Relaxed surfaces of PrAl3C3 (P-6m2)

Miller indices refer to the conventional cell with roughly a = 3.4 Å, c = 8.9 Å. A slab's termination, or an adsorbate's site, needn't be the most stable one. Unless it was free, the lattice is the bulk crystal's, which may come from another functional.

A (0001) slab (12 Al, 12 C and 4 Pr atoms), relaxed in r2SCAN:
28
Lattice="3.4485 0 0 0 5.973 0 0 0 33.4301" pbc="T T F"
Pr 0 0.178 8.084
C 1.724 5.05 9.388
C 0 1.908 9.807
Al 0 3.904 10.117
Al 1.724 1.039 10.321
Al 0 1.983 12.061
C 0 3.983 12.186
C 1.724 0.984 12.292
Al 1.724 4.97 12.416
Al 1.724 1.028 14.248
Al 0 3.91 14.226
C 1.724 4.944 14.823
C 0 1.979 15.008
Pr 0 5.944 16.671
Pr 1.724 2.958 16.76
C 1.724 4.965 18.422
C 0 1.958 18.607
Al 1.724 0.924 19.204
Al 0 4.014 19.182
Al 0 1.984 21.014
C 0 3.971 21.138
C 1.724 0.997 21.244
Al 1.724 4.969 21.369
Al 0 4.025 23.11
Al 1.724 0.918 23.313
C 1.724 4.894 23.623
C 0 2.064 24.042
Pr 1.724 3.164 25.346

A (0001) slab (6 Al, 6 C and 2 Pr atoms), relaxed in r2SCAN with the first 7 atoms held:
14
Lattice="3.4485 0 0 -1.7242 2.9865 0 0 0 31.432" pbc="T T F"
Pr 0 0 12.248
C 0 1.991 14.048
Al 1.724 0.995 14.717
C 1.724 0.995 16.715
Al 0 1.991 16.715
Al 1.724 0.995 18.713
C 0 1.991 19.382
Al 0 1.991 7.624
C 1.724 0.995 7.757
Al 1.724 0.995 9.751
C 0 1.991 10.53
Pr 0 0 21.134
C 0 1.991 23.207
Al 1.724 0.995 23.609

A (10-10) slab (12 Al, 12 C and 4 Pr atoms), relaxed in r2SCAN with the first 10 atoms held:
28
Lattice="3.4485 0 0 0 8.9351 0 0 0 26.5104" pbc="T T F"
C 0 1.8 11.762
Al 0 4.468 11.762
C 0 7.135 11.762
Al 1.724 2.469 12.757
C 1.724 4.468 12.757
Al 1.724 6.466 12.757
Pr 0 0 13.753
C 1.724 1.8 14.748
Al 1.724 4.468 14.748
C 1.724 7.135 14.748
Pr 0 0 7.696
C 1.724 1.742 8.769
C 1.724 7.193 8.769
Al 1.724 4.468 8.893
Al 0 2.406 9.743
C 0 4.468 9.733
Al 0 6.529 9.743
Pr 1.724 0 10.784
Al 0 2.469 15.706
C 0 4.468 15.672
Al 0 6.466 15.706
Pr 1.724 0 16.931
C 0 1.857 17.707
Al 0 4.468 17.679
C 0 7.078 17.707
Al 1.724 2.592 18.443
Al 1.724 6.343 18.443
C 1.724 4.468 18.596

A (20-21) slab (21 Al, 21 C and 7 Pr atoms), relaxed in r2SCAN with the first 17 atoms held:
49
Lattice="3.4485 0 0 1.7242 18.118 0 0 0 26.1478" pbc="T T F"
Al 3.448 3.75 11.165
C 3.448 6.381 11.605
Al 1.724 1.615 11.818
C 1.724 3.586 12.147
C 3.448 9.932 12.198
Pr 1.724 17.133 12.393
Al 1.724 5.557 12.477
Al 3.448 12.563 12.638
C 3.448 15.194 13.078
Al 1.724 10.428 13.291
C 1.724 12.399 13.62
C 1.724 0.627 13.671
Pr 3.448 7.828 13.865
Al 1.724 14.37 13.949
Al 1.724 3.258 14.111
C 1.724 5.889 14.551
Al 3.448 1.123 14.763
Pr 3.448 8.847 7.894
C 1.724 1.718 8.148
Al 1.724 3.703 8.384
C 1.724 7.077 8.7
Al 3.448 1.97 8.968
C 3.448 4.101 9.197
C 1.724 10.291 9.239
Pr 3.448 17.627 9.284
Al 3.448 6.096 9.421
Al 1.724 13.473 9.926
Al 3.448 10.932 10.225
C 1.724 15.543 10.168
C 3.448 12.915 10.642
C 3.448 1.017 10.784
Pr 1.724 8.305 10.918
Al 3.448 14.941 11.066
C 3.448 3.115 15.062
C 1.724 9.364 15.22
Al 3.448 5.061 15.352
Pr 3.448 16.623 15.527
Al 1.724 12.21 15.592
Al 3.448 10.121 15.974
C 1.724 14.621 16.043
C 3.448 11.933 16.479
C 3.448 0.278 16.682
Al 3.448 13.829 16.677
Pr 1.724 7.231 16.862
Al 3.448 2.64 16.996
Al 1.724 0.797 17.544
C 3.448 5.523 17.502
C 1.724 2.668 17.932
Al 1.724 4.537 18.044

A (10-11) slab (12 Al, 12 C and 4 Pr atoms), relaxed in r2SCAN with the first 12 atoms held:
28
Lattice="3.4485 0 0 1.7242 9.421 0 0 0 26.4805" pbc="T T F"
Al 3.448 2.975 11.458
Al 1.724 0.764 11.769
Pr 1.724 7.528 11.93
C 3.448 5.505 12.304
C 1.724 2.659 12.402
Al 1.724 4.554 13.036
C 3.448 8.919 13.445
Al 1.724 2.028 14.29
Al 1.724 9.238 14.601
Pr 3.448 6.581 14.763
C 1.724 4.558 15.136
C 3.448 1.713 15.235
C 1.725 1.512 8.165
Al 1.725 3.42 8.711
Pr 3.448 8.435 8.895
Al 3.449 1.573 9.039
C 3.449 3.66 9.575
C 1.724 6.64 9.56
Al 3.449 5.577 10.134
C 3.449 0.426 10.703
Al 3.448 3.616 15.812
C 1.724 7.925 16.334
Al 3.448 1.161 17.135
Al 3.448 8.489 17.23
Pr 1.724 5.573 17.622
C 1.724 0.809 17.986
C 3.449 3.569 17.961
Al 1.724 2.665 18.423
